Relaxed structures: P4/mmm Sr2Nb5O9(001) on I4/mmm SrO2(001)

4 cells of Sr2Nb5O9(001) on 5 of SrO2(001), with [010] along [120]; the film is strained by −4.6% and −4.6% in the plane and +2.9% along its normal. The learned potential PET-MAD placed the film on the substrate, for up to three pairs of terminations. DFT then relaxed up to 6 Å on each side of the interface, with the rest of the substrate held and the rest of the film rigid, and the same atoms of each slab alone.

The interface (20 Nb, 96 O and 38 Sr atoms), relaxed in r2SCAN+rVV10:
154
Lattice="3.5317 7.0633 0 -7.0633 3.5317 0 0 0 46.08" pbc="T T F"
O -3.536 3.525 7.088
O -0.004 3.525 7.088
O -3.536 7.056 7.088
O -0.004 7.056 7.088
O 3.528 7.056 7.088
Sr -1.77 1.759 7.887
Sr -5.301 5.291 7.887
Sr -1.77 5.291 7.887
Sr 1.762 5.291 7.887
Sr -1.77 8.822 7.887
O -3.535 3.525 8.596
O -0.003 3.525 8.596
O -3.535 7.057 8.596
O -0.003 7.057 8.596
O 3.528 7.057 8.596
O -1.775 1.771 10.44
O -5.307 5.303 10.44
O -1.775 5.303 10.44
O 1.756 5.303 10.44
O -1.775 8.835 10.44
Sr -3.536 3.532 11.191
Sr -0.005 3.532 11.191
Sr -3.536 7.064 11.191
Sr -0.005 7.064 11.191
Sr 3.527 7.064 11.191
O -1.766 1.766 11.931
O -5.298 5.298 11.931
O -1.766 5.298 11.931
O 1.766 5.298 11.931
O -1.766 8.829 11.931
O 0 0 13.754
O -3.532 3.532 13.754
O 0 3.532 13.754
O -3.532 7.063 13.754
O 0 7.063 13.754
Sr -1.766 1.766 14.503
Sr -5.298 5.298 14.503
Sr -1.766 5.298 14.503
Sr 1.766 5.298 14.503
Sr -1.766 8.829 14.503
O 0 0 15.252
O -3.532 3.532 15.252
O 0 3.532 15.252
O -3.532 7.063 15.252
O 0 7.063 15.252
O -1.766 1.766 17.074
O -5.298 5.298 17.074
O -1.766 5.298 17.074
O 1.766 5.298 17.074
O -1.766 8.829 17.074
Sr 0 0 17.823
Sr -3.532 3.532 17.823
Sr 0 3.532 17.823
Sr -3.532 7.063 17.823
Sr 0 7.063 17.823
O -1.766 1.766 18.572
O -5.298 5.298 18.572
O -1.766 5.298 18.572
O 1.766 5.298 18.572
O -1.766 8.829 18.572
O 0 0 20.394
O -3.532 3.532 20.394
O 0 3.532 20.394
O -3.532 7.063 20.394
O 0 7.063 20.394
Sr -1.756 5.302 20.924
Sr -5.296 5.299 21.068
Sr -1.769 1.771 21.269
Sr 1.772 5.305 21.28
Sr -1.766 8.812 21.276
O -7.022 3.564 21.854
O -3.47 3.609 21.871
O -0.065 3.604 21.877
O -3.477 6.964 21.879
O -0.068 7.002 21.884
O -5.169 5.317 23.617
O 1.74 5.334 23.819
O -1.729 1.847 23.853
O -1.789 8.757 23.878
Sr -7.044 3.542 24.187
Sr -3.613 3.416 24.29
Sr 0.119 3.445 24.328
Sr -3.631 7.2 24.363
Sr 0.161 7.195 24.371
O -1.735 5.295 25.001
O -5.271 5.175 25.102
O -3.71 1.997 26.438
O -1.971 5.633 26.405
O 1.506 4.027 26.458
O 2.936 7.286 26.555
Nb -3.816 2.124 28.189
Nb 1.482 3.913 28.201
Nb -0.311 0.369 28.276
Nb -2.058 5.684 28.288
O 0.593 2.147 28.704
O -5.58 3.015 28.705
O -2.958 3.896 28.677
O -0.272 4.791 28.698
O -3.816 6.566 28.718
O -1.179 7.448 28.726
O -2.078 1.272 28.757
O 2.356 5.644 28.771
O -1.172 3.025 30.64
O -4.711 4.8 30.642
O 0.594 6.567 30.66
O -2.939 8.329 30.67
Nb 0.59 2.149 30.847
Nb -5.585 3.032 30.834
Nb -2.931 3.932 30.771
Nb -0.311 4.806 30.781
Nb 2.358 5.681 30.848
Nb -3.812 6.557 30.835
Nb -1.178 7.438 30.836
Nb -2.055 1.267 30.853
Nb -0.291 0.382 32.832
Nb -3.821 2.151 32.822
Nb 1.474 3.915 32.823
Nb -2.056 5.675 32.824
O -2.053 1.273 33.041
O 0.591 2.149 33.027
O -5.583 3.039 33.022
O -2.939 3.917 32.987
O -0.295 4.797 32.996
O 2.358 5.68 33.04
O -3.82 6.559 33.023
O -1.175 7.443 33.026
Sr -1.172 3.036 34.84
Sr -4.704 4.802 34.84
Sr 0.594 6.567 34.84
Sr -2.938 8.333 34.84
O -0.292 0.38 35.023
O -3.824 2.146 35.023
O 1.474 3.912 35.023
O -2.058 5.678 35.023
Nb -0.29 0.387 37.02
O -2.055 1.27 37.033
Nb -3.822 2.153 37.02
O 0.591 2.151 37.034
O -5.587 3.036 37.033
O -2.94 3.917 37.034
Nb 1.475 3.919 37.02
O -0.29 4.802 37.033
Nb -2.056 5.684 37.02
O 2.357 5.682 37.034
O -3.821 6.568 37.033
O -1.174 7.448 37.034
Sr -1.175 3.048 38.847
Sr -4.707 4.813 38.847
Sr 0.591 6.579 38.847
Sr -2.941 8.345 38.847
O -0.29 0.369 39.047
O -3.821 2.135 39.047
O 1.476 3.9 39.047
O -2.055 5.666 39.047

The strained slab of P4/mmm Sr2Nb5O9(001) alone (20 Nb, 36 O and 8 Sr atoms), relaxed in r2SCAN+rVV10:
64
Lattice="3.5317 7.0633 0 -7.0633 3.5317 0 0 0 24" pbc="T T F"
Nb -0.235 0.406 6.815
O -2.001 1.289 6.776
Nb -3.767 2.172 6.815
O 0.647 2.172 6.775
O -5.533 3.055 6.776
O -2.884 3.938 6.775
Nb 1.531 3.938 6.815
O -0.235 4.821 6.776
Nb -2.001 5.704 6.815
O 2.413 5.704 6.775
O -3.767 6.587 6.776
O -1.118 7.47 6.775
Nb -2.001 1.289 8.874
Nb 0.648 2.171 8.874
Nb -5.533 3.054 8.874
Nb -2.884 3.937 8.874
Nb -0.235 4.82 8.874
Nb 2.414 5.703 8.874
Nb -3.767 6.586 8.874
Nb -1.118 7.469 8.874
O -1.118 3.054 9.122
O -4.65 4.82 9.122
O 0.648 6.586 9.122
O -2.884 8.352 9.122
Nb -0.235 0.405 11.027
Nb -3.767 2.171 11.027
Nb 1.53 3.937 11.027
Nb -2.001 5.702 11.027
O -2.001 1.288 11.108
O 0.648 2.171 11.108
O -5.533 3.054 11.108
O -2.884 3.937 11.108
O -0.235 4.82 11.108
O 2.413 5.702 11.108
O -3.767 6.586 11.108
O -1.118 7.468 11.108
Sr -1.117 3.057 12.974
Sr -4.648 4.822 12.974
Sr 0.649 6.588 12.974
Sr -2.883 8.354 12.974
O -0.237 0.401 13.157
O -3.769 2.167 13.157
O 1.529 3.933 13.157
O -2.003 5.698 13.157
Nb -0.235 0.408 15.154
O -2 1.291 15.167
Nb -3.767 2.174 15.154
O 0.647 2.172 15.168
O -5.532 3.057 15.167
O -2.885 3.937 15.168
Nb 1.531 3.939 15.154
O -0.234 4.823 15.167
Nb -2.001 5.705 15.154
O 2.412 5.703 15.168
O -3.766 6.588 15.167
O -1.119 7.469 15.168
Sr -1.12 3.068 16.981
Sr -4.652 4.834 16.981
Sr 0.646 6.6 16.981
Sr -2.886 8.366 16.981
O -0.235 0.39 17.181
O -3.766 2.155 17.181
O 1.531 3.921 17.181
O -2 5.687 17.181

The interface (20 Nb, 96 O and 38 Sr atoms), relaxed in r2SCAN+rVV10:
154
Lattice="3.5317 7.0633 0 -7.0633 3.5317 0 0 0 44.8" pbc="T T F"
O -3.536 3.525 6.758
O -0.004 3.525 6.758
O -3.536 7.056 6.758
O -0.004 7.056 6.758
O 3.528 7.056 6.758
Sr -1.77 1.759 7.557
Sr -5.301 5.291 7.557
Sr -1.77 5.291 7.557
Sr 1.762 5.291 7.557
Sr -1.77 8.822 7.557
O -3.535 3.525 8.266
O -0.003 3.525 8.266
O -3.535 7.057 8.266
O -0.003 7.057 8.266
O 3.528 7.057 8.266
O -1.775 1.771 10.11
O -5.307 5.303 10.11
O -1.775 5.303 10.11
O 1.756 5.303 10.11
O -1.775 8.835 10.11
Sr -3.536 3.532 10.861
Sr -0.005 3.532 10.861
Sr -3.536 7.064 10.861
Sr -0.005 7.064 10.861
Sr 3.527 7.064 10.861
O -1.766 1.766 11.601
O -5.298 5.298 11.601
O -1.766 5.298 11.601
O 1.766 5.298 11.601
O -1.766 8.829 11.601
O 0 0 13.424
O -3.532 3.532 13.424
O 0 3.532 13.424
O -3.532 7.063 13.424
O 0 7.063 13.424
Sr -1.766 1.766 14.173
Sr -5.298 5.298 14.173
Sr -1.766 5.298 14.173
Sr 1.766 5.298 14.173
Sr -1.766 8.829 14.173
O 0 0 14.922
O -3.532 3.532 14.922
O 0 3.532 14.922
O -3.532 7.063 14.922
O 0 7.063 14.922
O -1.766 1.766 16.744
O -5.298 5.298 16.744
O -1.766 5.298 16.744
O 1.766 5.298 16.744
O -1.766 8.829 16.744
Sr 0 0 17.493
Sr -3.532 3.532 17.493
Sr 0 3.532 17.493
Sr -3.532 7.063 17.493
Sr 0 7.063 17.493
O -1.766 1.766 18.242
O -5.298 5.298 18.242
O -1.766 5.298 18.242
O 1.766 5.298 18.242
O -1.766 8.829 18.242
O 0 0 20.064
O -3.532 3.532 20.064
O 0 3.532 20.064
O -3.532 7.063 20.064
O 0 7.063 20.064
Sr -1.757 1.744 20.779
Sr -1.782 5.331 20.791
Sr 1.751 5.285 20.79
Sr -1.746 8.816 20.778
Sr -5.276 5.304 20.955
O -3.452 3.473 21.54
O -3.557 10.524 21.528
O -0.059 3.584 21.55
O -3.494 7.137 21.566
O -0.003 7.051 21.564
O -5.272 5.178 23.361
O -1.859 1.609 23.465
O 1.661 5.302 23.64
O -1.825 5.376 23.651
O -1.794 8.711 23.684
Sr -6.991 3.507 23.859
Sr -0.076 3.419 24.009
Sr -3.534 3.548 23.952
Sr -3.861 6.951 24.327
Sr -0.049 7.031 24.395
O -1.752 1.759 24.954
O -1.983 5.354 25.146
O 1.97 5.64 25.079
O -1.592 9.11 25.124
O 1.121 2.889 25.902
Sr -0.142 1.321 27.02
Sr 1.473 4.569 27.39
O 0.076 6.702 27.626
Sr -0.664 9.149 27.564
O -1.773 3.075 27.692
O -4.753 4.494 27.719
Sr -2.346 5.625 27.663
O -3.076 8.161 27.679
O 0.153 1.858 29.465
O -0.287 4.673 29.538
O 2.204 5.983 29.548
Nb -1.465 3.061 29.581
Nb -4.983 4.807 29.579
Nb 0.3 6.615 29.58
O -4.426 6.709 29.593
Nb -3.227 8.351 29.592
O -2.675 1.443 29.723
O -5.572 2.862 29.734
O -3.058 4.258 29.843
O -1.621 7.151 29.777
Sr -0.577 0.398 31.623
O -1.364 3.009 31.606
O -5.082 4.835 31.611
O 0.335 6.509 31.598
O -3.317 8.317 31.616
Sr -4.113 2.172 31.684
Sr 1.183 3.93 31.665
Sr -2.345 5.711 31.732
O -2.354 1.266 33.626
O 0.295 2.149 33.625
O -5.886 3.032 33.626
O -3.236 3.915 33.625
O -0.588 4.798 33.626
O 2.061 5.681 33.625
O -4.12 6.564 33.626
O -1.471 7.447 33.625
Nb -1.47 3.033 33.74
Nb -5.001 4.798 33.74
Nb 0.296 6.564 33.74
Nb -3.236 8.33 33.74
O -0.588 0.383 35.63
O -4.12 2.149 35.63
O 1.178 3.915 35.63
O -2.354 5.681 35.63
Nb -2.355 1.266 35.844
Nb 0.299 2.147 35.843
Nb -5.886 3.032 35.844
Nb -3.233 3.913 35.843
Nb -0.589 4.798 35.844
Nb 2.065 5.679 35.843
Nb -4.12 6.564 35.844
Nb -1.467 7.444 35.843
Nb -1.47 3.038 37.858
Nb -5.002 4.804 37.858
Nb 0.296 6.569 37.858
Nb -3.236 8.335 37.858
O -2.356 1.27 37.96
O 0.294 2.15 37.958
O -5.887 3.036 37.96
O -3.238 3.915 37.958
O -0.59 4.802 37.96
O 2.059 5.681 37.958
O -4.121 6.568 37.96
O -1.472 7.447 37.958

The strained slab of P4/mmm Sr2Nb5O9(001) alone (20 Nb, 36 O and 8 Sr atoms), relaxed in r2SCAN+rVV10:
64
Lattice="3.5317 7.0633 0 -7.0633 3.5317 0 0 0 24" pbc="T T F"
Sr -0.661 0.356 6.906
O -1.462 2.914 6.853
Sr 1.123 3.828 6.906
O -5.048 4.832 6.853
Sr -2.426 5.654 6.906
O 0.25 6.598 6.853
O -3.227 8.212 6.853
Sr -0.642 9.125 6.905
Nb -1.507 2.983 8.826
O -6.252 3.151 8.797
O -3.437 3.536 8.795
Nb -5.039 4.751 8.826
O -0.954 4.917 8.797
O 1.861 5.301 8.795
Nb 0.258 6.517 8.826
Nb -3.273 8.281 8.826
O -2.052 1.051 8.879
O 0.429 2.438 8.88
O -3.818 6.349 8.878
O -1.337 7.736 8.88
O -1.515 3.015 10.823
O -5.025 4.721 10.823
O 0.272 6.487 10.823
O -3.281 8.312 10.823
Sr -0.61 0.338 10.969
Sr -4.142 2.107 10.969
Sr 1.155 3.873 10.969
Sr -2.376 5.635 10.969
O -2.38 1.221 12.849
O 0.269 2.104 12.848
O -5.912 2.986 12.849
O -3.262 3.869 12.848
O -0.614 4.752 12.849
O 2.035 5.635 12.848
O -4.146 6.518 12.849
O -1.497 7.401 12.848
Nb -1.496 2.987 12.963
Nb -5.027 4.753 12.963
Nb 0.27 6.519 12.963
Nb -3.262 8.284 12.963
O -0.614 0.338 14.853
O -4.146 2.103 14.853
O 1.152 3.869 14.853
O -2.38 5.635 14.853
Nb -2.381 1.22 15.068
Nb 0.273 2.101 15.067
Nb -5.912 2.986 15.068
Nb -3.259 3.867 15.067
Nb -0.615 4.752 15.068
Nb 2.039 5.633 15.067
Nb -4.147 6.518 15.068
Nb -1.493 7.399 15.067
Nb -1.496 2.992 17.082
Nb -5.028 4.758 17.082
Nb 0.27 6.524 17.082
Nb -3.262 8.29 17.082
O -2.381 1.225 17.183
O 0.268 2.104 17.182
O -5.913 2.991 17.183
O -3.264 3.87 17.182
O -0.616 4.757 17.183
O 2.033 5.636 17.182
O -4.147 6.522 17.183
O -1.498 7.401 17.182
